Relaxed structures: R3m NiS(11-20) on Fd-3m HfW2(100)

5 cells of NiS(11-20) on 3 of HfW2(100), with [1-105] along [001]; the film is strained by +2.9% and −2.3% in the plane and −0.2% along its normal. The learned potential PET-MAD placed the film on the substrate, for up to three pairs of terminations. DFT then relaxed up to 6 Å on each side of the interface, with the rest of the substrate held and the rest of the film rigid, and the same atoms of each slab alone.

The interface (21 Hf, 45 Ni, 45 S and 42 W atoms), relaxed in r2SCAN+rVV10:
153
Lattice="5.3444 5.3444 0 -10.6888 5.3444 0 0 0 40.32" pbc="T T F"
W -8.012 4.111 7.184
W -2.668 4.111 7.184
W 2.676 4.111 7.184
W -8.011 6.581 7.186
W -2.667 6.581 7.186
W 2.677 6.581 7.186
Hf -10.683 5.346 8.033
Hf -5.339 5.346 8.033
Hf 0.006 5.346 8.033
W -4.009 2.676 8.907
W -1.326 2.672 8.908
W 1.336 2.676 8.907
W -6.67 8.017 8.908
W -4.009 8.021 8.907
W -1.326 8.017 8.908
Hf -8.012 5.344 9.854
Hf -2.668 5.344 9.854
Hf 2.676 5.344 9.854
W 0.002 1.333 10.808
W -5.342 4.009 10.81
W 0.003 4.009 10.81
W -5.342 6.678 10.808
W 0.002 6.678 10.808
W -5.342 9.354 10.81
Hf -2.672 2.673 11.74
Hf 2.672 2.673 11.74
Hf -2.672 8.017 11.74
W -9.353 5.344 12.709
W -6.681 5.344 12.709
W -4.008 5.344 12.709
W -1.336 5.344 12.709
W 1.336 5.344 12.709
W 4.008 5.344 12.709
Hf -5.344 2.672 13.654
Hf 0 2.672 13.654
Hf -5.344 8.017 13.654
W -2.686 1.346 14.604
W -2.671 4.003 14.612
W 2.652 4.015 14.602
W -8.024 6.689 14.589
W -2.666 6.669 14.605
W -2.672 9.341 14.585
Hf -0.014 0.013 15.517
Hf -5.352 5.342 15.548
Hf -0.012 5.342 15.59
W -4.034 2.684 16.521
W 1.319 2.689 16.538
W -6.681 8.003 16.456
W -3.982 7.988 16.484
W -1.334 8.016 16.518
W -1.362 2.677 16.553
Hf -8.043 5.362 17.296
Hf 2.638 5.36 17.349
Hf -2.701 5.322 17.383
W -5.279 9.39 18.203
W -0.033 1.291 18.371
W -5.402 4.099 18.37
W -0.017 6.661 18.436
W 0.02 4.029 18.538
W -5.269 6.708 18.473
Hf -7.99 7.994 19.282
Hf -2.838 2.668 19.356
Hf -2.733 8.057 19.429
S -6.972 5.535 19.654
S 3.869 4.943 19.766
Ni 1.772 5.396 19.83
Ni -3.607 5.147 19.904
Ni -9.088 5.276 19.877
S -1.48 5.4 19.88
S -0.466 2.413 20.386
S -5.613 2.819 20.38
Ni -5.351 8.858 20.646
S -4.47 6.897 20.837
Ni 0.634 3.899 21.482
S 2.386 2.496 21.832
S -3.495 9.613 21.818
S -3.238 3.832 21.873
Ni -7.272 5.809 21.885
S 1.969 5.759 21.977
Ni -1.625 2.328 22.234
Ni -1.539 5.263 22.195
Ni -1.601 8.54 22.166
Ni 3.681 4.275 22.433
S -0.527 0.687 23.323
S -5.944 4.94 23.441
S -0.622 7.001 23.39
Ni -3.767 2.087 23.488
Ni -9.056 6.399 23.51
S -0.492 3.86 23.567
Ni -3.802 5.304 23.585
Ni 1.574 4.376 23.725
S -5.856 8.228 23.655
Ni -3.766 8.514 23.679
Ni -1.598 2.131 24.717
Ni -1.639 5.374 24.724
Ni -6.966 6.459 24.693
Ni -1.605 8.543 24.709
Ni 3.725 4.362 24.859
S 2.155 2.774 25.111
S -3.21 3.802 25.079
S -8.53 4.939 25.088
S 2.157 6.015 25.142
S -3.211 6.984 25.067
S -0.538 1.704 26.651
S -0.538 4.911 26.651
S -5.882 5.979 26.651
S -0.538 8.117 26.651
S -5.882 9.186 26.651
Ni 1.065 3.227 26.99
Ni -4.279 4.296 26.99
Ni -9.624 5.364 26.99
Ni 1.065 6.433 26.99
Ni -4.279 7.502 26.99
S -3.203 2.761 28.235
Ni -1.05 3.233 28.234
Ni -6.395 4.302 28.234
S 2.141 4.899 28.235
Ni 4.294 5.371 28.234
S -3.203 5.968 28.235
Ni -1.05 6.44 28.234
S -8.547 7.037 28.235
Ni -6.395 7.508 28.234
S -3.203 9.175 28.235
Ni 1.065 3.254 29.461
Ni -4.279 4.323 29.461
Ni -9.624 5.392 29.461
Ni 1.065 6.461 29.461
Ni -4.279 7.53 29.461
S -0.564 1.617 29.79
S -0.564 4.823 29.79
S -5.908 5.892 29.79
S -0.564 8.03 29.79
S -5.908 9.099 29.79
S 1.98 3.219 31.472
S -3.365 4.288 31.472
S -8.709 5.357 31.472
S 1.98 6.426 31.472
S -3.365 7.495 31.472
Ni -1.33 1.471 31.813
Ni -1.33 4.678 31.813
Ni -6.674 5.747 31.813
Ni -1.33 7.885 31.813
Ni -6.674 8.954 31.813
Ni 0.944 1.598 32.446
Ni -4.401 2.667 32.446
Ni 0.944 4.805 32.446
Ni -4.401 5.874 32.446
Ni -4.401 9.081 32.446
S -0.474 3.167 33.185
S -5.819 4.235 33.185
S 4.87 5.304 33.185
S -0.474 6.373 33.185
S -5.819 7.442 33.185

The strained slab of R3m NiS(11-20) alone (45 Ni and 45 S atoms), relaxed in r2SCAN+rVV10:
90
Lattice="5.3444 5.3444 0 -10.6888 5.3444 0 0 0 26.88" pbc="T T F"
S -0.822 1.747 6.975
S -0.817 4.96 6.993
S -6.161 6.027 6.987
S -0.814 8.165 6.991
S -6.16 9.234 6.986
Ni 0.493 3.361 7.636
Ni -4.863 4.439 7.696
Ni -10.221 5.509 7.717
Ni -4.848 7.644 7.655
Ni 0.457 6.574 7.751
S -3.569 2.831 8.366
S 1.756 4.948 8.366
S -3.569 6.035 8.361
S -8.915 7.11 8.368
S -3.579 9.238 8.363
Ni -1.641 2.085 8.988
Ni 3.692 4.213 8.989
Ni -1.664 5.247 8.995
Ni -6.998 6.342 8.991
Ni -1.64 8.528 8.986
S -0.685 0.56 10.243
S -0.686 6.973 10.22
S -6.032 8.038 10.242
Ni -3.906 2.01 10.337
S -0.686 3.752 10.272
Ni 1.45 4.062 10.311
S -6.028 4.838 10.262
Ni -3.898 5.2 10.329
Ni -9.25 6.282 10.339
Ni -3.898 8.366 10.318
Ni -1.746 2.061 11.478
Ni 3.598 4.202 11.476
Ni -1.744 5.267 11.481
Ni -7.095 6.339 11.48
Ni -1.746 8.474 11.476
S -3.342 3.749 11.832
S -8.683 4.814 11.826
S 2.011 5.887 11.83
S -3.32 6.953 11.846
S 2.028 2.677 11.856
S -0.675 1.617 13.385
S -0.675 4.824 13.385
S -6.019 5.893 13.385
S -0.675 8.03 13.385
S -6.019 9.099 13.385
Ni 0.928 3.14 13.723
Ni -4.416 4.209 13.723
Ni -9.761 5.278 13.723
Ni 0.928 6.346 13.723
Ni -4.416 7.415 13.723
S -3.34 2.674 14.968
Ni -1.187 3.146 14.967
Ni -6.532 4.215 14.967
S 2.005 4.812 14.968
Ni 4.157 5.284 14.967
S -3.34 5.881 14.968
Ni -1.187 6.353 14.967
S -8.684 6.95 14.968
Ni -6.532 7.422 14.967
S -3.34 9.088 14.968
Ni 0.928 3.167 16.195
Ni -4.416 4.236 16.195
Ni -9.761 5.305 16.195
Ni 0.928 6.374 16.195
Ni -4.416 7.443 16.195
S -0.701 1.53 16.524
S -0.701 4.736 16.524
S -6.045 5.805 16.524
S -0.701 7.943 16.524
S -6.045 9.012 16.524
S 1.843 3.132 18.206
S -3.501 4.201 18.206
S -8.846 5.27 18.206
S 1.843 6.339 18.206
S -3.502 7.408 18.206
Ni -1.467 1.385 18.547
Ni -1.467 4.591 18.547
Ni -6.811 5.66 18.547
Ni -1.467 7.798 18.547
Ni -6.811 8.867 18.547
Ni 0.807 1.512 19.18
Ni -4.537 2.58 19.18
Ni 0.807 4.718 19.18
Ni -4.538 5.787 19.18
Ni -4.537 8.994 19.18
S -0.611 3.08 19.918
S -5.956 4.149 19.918
S 4.733 5.218 19.918
S -0.611 6.286 19.918
S -5.956 7.355 19.918

The interface (21 Hf, 45 Ni, 45 S and 42 W atoms), relaxed in r2SCAN+rVV10:
153
Lattice="5.3444 5.3444 0 -10.6888 5.3444 0 0 0 40.32" pbc="T T F"
W -8.012 4.111 7.135
W -2.668 4.111 7.135
W 2.676 4.111 7.135
W -8.011 6.581 7.137
W -2.667 6.581 7.137
W 2.677 6.581 7.137
Hf -10.683 5.346 7.984
Hf -5.339 5.346 7.984
Hf 0.006 5.346 7.984
W -4.009 2.676 8.858
W -1.326 2.672 8.859
W 1.336 2.676 8.858
W -6.67 8.017 8.859
W -4.009 8.021 8.858
W -1.326 8.017 8.859
Hf -8.012 5.344 9.806
Hf -2.668 5.344 9.806
Hf 2.676 5.344 9.806
W 0.002 1.333 10.759
W -5.342 4.009 10.761
W 0.003 4.009 10.761
W -5.342 6.678 10.759
W 0.002 6.678 10.759
W -5.342 9.354 10.761
Hf -2.672 2.673 11.691
Hf 2.672 2.673 11.691
Hf -2.672 8.017 11.691
W -9.353 5.344 12.66
W -6.681 5.344 12.66
W -4.008 5.344 12.66
W -1.336 5.344 12.66
W 1.336 5.344 12.66
W 4.008 5.344 12.66
Hf -5.344 2.672 13.605
Hf 0 2.672 13.605
Hf -5.344 8.017 13.605
W -2.658 3.998 14.542
W -2.676 6.686 14.535
W -2.683 9.357 14.537
W -2.67 1.339 14.557
W 2.671 4.013 14.569
W -8.02 6.694 14.561
Hf 0.001 0.014 15.496
Hf 0.005 5.335 15.519
Hf -5.368 5.358 15.486
W -4.016 2.692 16.445
W -1.335 8.005 16.415
W -1.338 2.678 16.477
W 1.351 2.689 16.512
W -6.662 8.009 16.468
W -4.001 8.012 16.452
Hf -2.731 5.345 17.252
Hf -8.03 5.384 17.291
Hf 2.69 5.381 17.352
W -5.407 4.089 18.223
W -5.24 9.444 18.246
W 0.012 6.609 18.313
W -0.032 1.333 18.382
W 0.035 3.998 18.46
W -5.253 6.721 18.492
Hf -2.658 8.087 19.168
Hf -7.905 7.992 19.301
Hf -3.021 2.881 19.392
S -1.745 5.331 19.531
S -6.886 5.452 19.737
Ni 1.767 5.514 19.763
S 3.892 4.857 19.915
Ni -8.996 5.346 20.038
S -0.38 7.985 20.258
S -0.769 2.419 20.381
Ni -5.15 8.604 20.569
Ni -4.853 4.761 20.662
S -4.018 6.788 20.867
Ni 0.747 3.775 21.01
S 1.923 2.068 21.639
Ni -1.682 0.943 21.969
S -3.614 3.547 22.024
Ni -7.108 4.777 21.985
S 1.511 5.628 21.972
Ni -1.895 7.503 21.965
Ni -1.53 3.927 22.128
S -3.911 9.671 22.089
Ni -6.914 8.222 22.319
Ni -4.441 7.596 22.911
Ni 0.467 0.662 23.139
Ni 0.425 7.185 23.072
Ni -4.878 4.952 23.225
S -1.282 5.782 23.279
Ni 0.487 4.089 23.373
S 4.068 4.729 23.383
S -6.334 6.545 23.439
S -6.414 3.463 23.537
S -0.904 2.456 23.596
S -9.101 5.553 25.047
S 1.56 6.66 25.032
S -3.72 7.638 24.996
S 1.633 3.424 25.063
S -3.754 4.493 25.079
Ni -2.14 2.829 25.384
Ni -7.485 3.898 25.384
Ni 3.204 4.967 25.384
Ni -2.14 6.036 25.384
Ni -7.485 7.105 25.384
S -1.064 1.295 26.63
Ni 1.089 1.766 26.629
Ni -4.256 2.835 26.629
S -1.064 4.501 26.63
Ni 1.089 4.973 26.629
S -6.408 5.57 26.63
Ni -4.256 6.042 26.629
S -1.064 7.708 26.63
S -6.408 8.777 26.63
Ni -4.256 9.249 26.629
Ni -2.139 2.831 27.875
Ni -7.484 3.9 27.875
Ni 3.205 4.969 27.875
Ni -2.139 6.037 27.875
Ni -7.484 7.106 27.875
S 1.603 3.447 28.213
S -3.741 4.516 28.213
S -9.086 5.585 28.213
S 1.603 6.653 28.213
S -3.742 7.722 28.213
S -1.106 2.443 29.803
S -6.451 3.512 29.803
S 4.238 4.581 29.803
S -1.106 5.65 29.803
S -6.451 6.718 29.803
Ni 0.475 0.699 29.997
Ni 0.475 3.905 29.997
Ni -4.869 4.974 29.997
Ni 0.475 7.112 29.997
Ni -4.869 8.181 29.997
Ni -1.518 0.903 31.324
Ni -1.518 4.11 31.324
Ni -6.862 5.179 31.324
Ni -1.518 7.316 31.324
Ni -6.862 8.385 31.324
S 1.728 3.154 31.658
S -3.616 4.223 31.658
S -8.96 5.292 31.658
S 1.728 6.361 31.658
S -3.616 7.43 31.658
Ni 0.571 1.561 32.493
Ni -4.774 2.629 32.493
Ni 0.571 4.767 32.493
Ni -4.774 5.836 32.493
Ni -4.774 9.043 32.493
S -0.757 3.151 33.188
S -6.102 4.22 33.188
S 4.587 5.289 33.188
S -0.757 6.358 33.188
S -6.102 7.427 33.188

The strained slab of R3m NiS(11-20) alone (45 Ni and 45 S atoms), relaxed in r2SCAN+rVV10:
90
Lattice="5.3444 5.3444 0 -10.6888 5.3444 0 0 0 26.88" pbc="T T F"
S -0.811 3.132 6.886
S -6.156 4.201 6.886
S 4.532 5.269 6.886
S -0.812 6.338 6.886
S -6.157 7.407 6.886
Ni 0.551 1.538 7.532
Ni -4.794 2.607 7.532
Ni 0.551 4.745 7.532
Ni -4.793 5.814 7.532
Ni -4.794 9.02 7.532
S 1.713 3.134 8.404
S -3.631 4.202 8.404
S -8.975 5.271 8.404
S 1.713 6.34 8.404
S -3.631 7.409 8.405
Ni -1.522 0.934 8.749
Ni -1.523 4.141 8.748
Ni -6.867 5.21 8.748
Ni -1.522 7.348 8.748
Ni -6.867 8.417 8.748
Ni 0.486 0.795 10.044
Ni 0.486 4.002 10.044
Ni -4.859 5.071 10.044
Ni 0.486 7.208 10.044
Ni -4.859 8.277 10.044
S -1.079 2.475 10.266
S -6.423 3.544 10.266
S 4.265 4.612 10.267
S -1.079 5.681 10.267
S -6.424 6.75 10.266
S 1.61 3.495 11.855
S -3.734 4.564 11.855
S -9.078 5.632 11.855
S 1.61 6.701 11.855
S -3.734 7.77 11.855
Ni -2.129 2.89 12.191
Ni -7.474 3.958 12.191
Ni 3.215 5.027 12.191
Ni -2.129 6.096 12.191
Ni -7.474 7.165 12.191
S -1.053 1.355 13.436
Ni 1.1 1.827 13.435
Ni -4.245 2.896 13.435
S -1.053 4.562 13.436
Ni 1.1 5.034 13.435
S -6.397 5.631 13.436
Ni -4.244 6.102 13.435
S -1.053 7.769 13.436
S -6.397 8.837 13.436
Ni -4.244 9.309 13.435
Ni -2.128 2.891 14.682
Ni -7.472 3.96 14.682
Ni 3.216 5.029 14.682
Ni -2.128 6.098 14.682
Ni -7.472 7.167 14.682
S 1.614 3.507 15.019
S -3.73 4.576 15.019
S -9.075 5.645 15.019
S 1.614 6.714 15.019
S -3.73 7.783 15.019
S -1.095 2.503 16.609
S -6.439 3.572 16.609
S 4.249 4.641 16.609
S -1.095 5.71 16.609
S -6.439 6.779 16.609
Ni 0.486 0.759 16.804
Ni 0.486 3.966 16.804
Ni -4.858 5.035 16.804
Ni 0.486 7.173 16.804
Ni -4.858 8.242 16.804
Ni -1.507 0.964 18.13
Ni -1.507 4.17 18.13
Ni -6.851 5.239 18.13
Ni -1.507 7.377 18.13
Ni -6.851 8.446 18.13
S 1.739 3.215 18.465
S -3.605 4.284 18.465
S -8.949 5.352 18.465
S 1.74 6.421 18.465
S -3.605 7.49 18.465
Ni 0.582 1.621 19.3
Ni -4.762 2.69 19.3
Ni 0.582 4.828 19.3
Ni -4.762 5.896 19.3
Ni -4.762 9.103 19.3
S -0.746 3.212 19.994
S -6.091 4.281 19.994
S 4.598 5.35 19.994
S -0.746 6.419 19.994
S -6.091 7.488 19.994

The interface (21 Hf, 45 Ni, 45 S and 42 W atoms), relaxed in r2SCAN+rVV10:
153
Lattice="5.3444 5.3444 0 -10.6888 5.3444 0 0 0 40.32" pbc="T T F"
W -8.012 4.111 7.243
W -2.668 4.111 7.243
W 2.676 4.111 7.243
W -8.011 6.581 7.245
W -2.667 6.581 7.245
W 2.677 6.581 7.245
Hf -10.683 5.346 8.092
Hf -5.339 5.346 8.092
Hf 0.006 5.346 8.092
W -4.009 2.676 8.966
W -1.326 2.672 8.967
W 1.336 2.676 8.966
W -6.67 8.017 8.967
W -4.009 8.021 8.966
W -1.326 8.017 8.967
Hf -8.012 5.344 9.914
Hf -2.668 5.344 9.914
Hf 2.676 5.344 9.914
W 0.002 1.333 10.867
W -5.342 4.009 10.869
W 0.003 4.009 10.869
W -5.342 6.678 10.867
W 0.002 6.678 10.867
W -5.342 9.354 10.869
Hf -2.672 2.673 11.799
Hf 2.672 2.673 11.799
Hf -2.672 8.017 11.799
W -9.353 5.344 12.768
W -6.681 5.344 12.768
W -4.008 5.344 12.768
W -1.336 5.344 12.768
W 1.336 5.344 12.768
W 4.008 5.344 12.768
Hf -5.344 2.672 13.713
Hf 0 2.672 13.713
Hf -5.344 8.017 13.713
W -8.015 6.685 14.642
W -2.683 1.346 14.652
W -2.674 4.002 14.663
W 2.671 4.002 14.651
W -2.661 6.682 14.661
W -2.672 9.345 14.655
Hf -10.681 5.342 15.583
Hf -5.351 5.323 15.589
Hf -0.002 5.349 15.631
W 1.325 2.681 16.536
W -4.02 2.664 16.613
W -1.341 2.675 16.56
W -6.676 8.021 16.563
W -4.006 8.012 16.551
W -1.322 8.003 16.594
Hf -8.034 5.334 17.408
Hf -2.684 5.311 17.397
Hf 2.709 5.346 17.355
W -5.329 6.519 18.246
W -0.025 1.298 18.357
W -0.011 3.98 18.542
W 0.079 6.617 18.5
W -5.359 9.35 18.497
W -5.38 3.943 18.608
Hf -2.774 7.994 19.323
Hf -8.036 7.949 19.355
Hf -2.596 2.597 19.461
S 1.847 5.128 19.684
S -1.772 5.456 19.757
S -8.089 5.227 19.982
Ni -5.304 7.539 20.373
S -4.867 5.394 20.468
S 4.817 5.445 20.451
Ni 0.021 2.396 20.565
Ni -0.734 7.201 20.781
Ni -4.277 9.556 21.336
Ni -6.472 4.21 21.365
Ni 1.43 6.291 21.421
Ni -0.702 4.739 21.529
Ni -3.226 4.351 21.563
Ni 3.031 4.427 21.57
Ni -7.279 6.55 21.657
S 1.757 2.651 21.835
S -1.613 2.807 21.931
S -2.656 8.053 21.894
S -4.715 2.849 22.089
S -5.956 8.333 22.211
S 2.508 5.51 23.445
S -7.054 5.373 23.513
S -10.262 5.465 23.524
S -3.853 5.492 23.536
S -0.72 5.504 23.527
Ni -1.224 1.716 23.88
Ni -8.691 7.062 23.875
Ni -5.491 7.061 23.943
Ni -2.312 7.096 23.912
Ni 0.922 7.084 23.941
S -2.732 2.805 25.147
S 0.462 2.805 25.083
Ni -8.738 4.944 25.111
Ni -5.476 4.945 25.13
Ni 0.877 4.943 25.099
Ni -2.315 4.955 25.126
Ni 4.115 4.952 25.128
S -7.048 8.152 25.16
S -3.822 8.151 25.166
S -0.608 8.156 25.154
Ni -1.212 1.723 26.383
Ni -8.694 7.067 26.383
Ni -5.487 7.067 26.383
Ni -2.28 7.067 26.383
Ni 0.926 7.067 26.383
S -10.216 5.465 26.721
S -7.009 5.465 26.721
S -3.802 5.465 26.721
S -0.596 5.465 26.721
S 2.611 5.465 26.721
S -4.874 2.791 28.279
S -1.667 2.791 28.279
S 1.539 2.791 28.279
S -5.943 8.135 28.279
S -2.736 8.135 28.279
Ni -6.523 4.365 28.624
Ni -3.316 4.365 28.624
Ni -0.109 4.365 28.624
Ni 3.097 4.365 28.624
Ni -4.385 9.71 28.624
S -8.025 5.454 29.828
S -4.818 5.454 29.828
S -1.612 5.454 29.828
S 1.595 5.454 29.828
S 4.802 5.454 29.828
Ni -3.497 2.268 29.894
Ni -0.29 2.268 29.894
Ni -7.773 7.612 29.894
Ni -4.566 7.612 29.894
Ni -1.359 7.612 29.894
Ni -6.454 4.497 31.111
Ni -3.247 4.497 31.111
Ni -0.041 4.497 31.111
Ni 3.166 4.497 31.111
Ni -4.316 9.842 31.111
S -5.287 2.686 31.566
S -2.08 2.686 31.566
S 1.126 2.686 31.566
S -6.356 8.03 31.566
S -3.149 8.03 31.566
Ni -0.489 1.389 32.411
Ni -7.971 6.733 32.411
Ni -4.764 6.733 32.411
Ni -1.558 6.733 32.411
Ni 1.649 6.733 32.411
S -9.599 5.458 33.097
S -6.392 5.458 33.097
S -3.186 5.458 33.097
S 0.021 5.458 33.097
S 3.228 5.458 33.097

The strained slab of R3m NiS(11-20) alone (45 Ni and 45 S atoms), relaxed in r2SCAN+rVV10:
90
Lattice="5.3444 5.3444 0 -10.6888 5.3444 0 0 0 26.88" pbc="T T F"
S -8.756 5.665 6.891
S -2.384 5.664 6.879
S 4.112 5.394 7.149
S 0.811 5.46 7.123
S -5.57 5.32 7.238
Ni 0.339 1.609 7.708
Ni -7.091 6.936 7.747
Ni -3.982 6.93 7.743
Ni -0.729 6.953 7.727
Ni -2.829 1.526 7.794
Ni 2.388 4.643 8.437
Ni -7.461 4.713 8.411
Ni -3.79 4.668 8.386
Ni -1.07 4.726 8.393
Ni -4.847 10.024 8.369
S -4.403 2.63 8.716
S -1.23 2.643 8.737
S 1.984 2.616 8.739
S -2.329 7.982 8.731
S -5.493 8.006 8.77
S -7.156 5.425 10.434
S -3.91 5.443 10.423
S -0.745 5.444 10.417
S 2.484 5.411 10.433
S -10.321 5.462 10.415
Ni -1.177 1.714 10.764
Ni -8.656 7.057 10.773
Ni -5.442 7.056 10.771
Ni -2.251 7.066 10.769
Ni 0.971 7.054 10.755
S -2.717 2.794 11.967
S 0.488 2.799 11.977
Ni -8.746 4.939 11.994
Ni -5.537 4.936 11.967
Ni -2.324 4.941 11.99
Ni 0.871 4.938 11.973
Ni 4.089 4.939 11.973
S -6.993 8.14 11.964
S -3.791 8.141 11.984
S -0.576 8.14 11.96
Ni -1.216 1.72 13.243
Ni -8.698 7.065 13.243
Ni -5.492 7.065 13.243
Ni -2.285 7.065 13.243
Ni 0.922 7.065 13.243
S -10.22 5.463 13.58
S -7.013 5.463 13.58
S -3.807 5.463 13.58
S -0.6 5.463 13.58
S 2.607 5.463 13.58
S -4.878 2.789 15.139
S -1.671 2.789 15.139
S 1.535 2.789 15.139
S -5.947 8.133 15.139
S -2.74 8.133 15.139
Ni -6.527 4.363 15.484
Ni -3.32 4.363 15.484
Ni -0.114 4.363 15.484
Ni 3.093 4.363 15.484
Ni -4.389 9.708 15.484
S -8.029 5.451 16.688
S -4.823 5.451 16.688
S -1.616 5.451 16.688
S 1.591 5.451 16.688
S 4.797 5.451 16.688
Ni -3.501 2.266 16.754
Ni -0.295 2.266 16.754
Ni -7.777 7.61 16.754
Ni -4.57 7.61 16.754
Ni -1.364 7.61 16.754
Ni -6.458 4.495 17.971
Ni -3.252 4.495 17.971
Ni -0.045 4.495 17.971
Ni 3.162 4.495 17.971
Ni -4.321 9.84 17.971
S -5.291 2.684 18.426
S -2.085 2.684 18.426
S 1.122 2.684 18.426
S -6.36 8.028 18.426
S -3.153 8.028 18.426
Ni -0.493 1.387 19.271
Ni -7.975 6.731 19.271
Ni -4.769 6.731 19.271
Ni -1.562 6.731 19.271
Ni 1.645 6.731 19.271
S -9.603 5.456 19.956
S -6.397 5.456 19.956
S -3.19 5.456 19.956
S 0.017 5.456 19.956
S 3.223 5.456 19.956
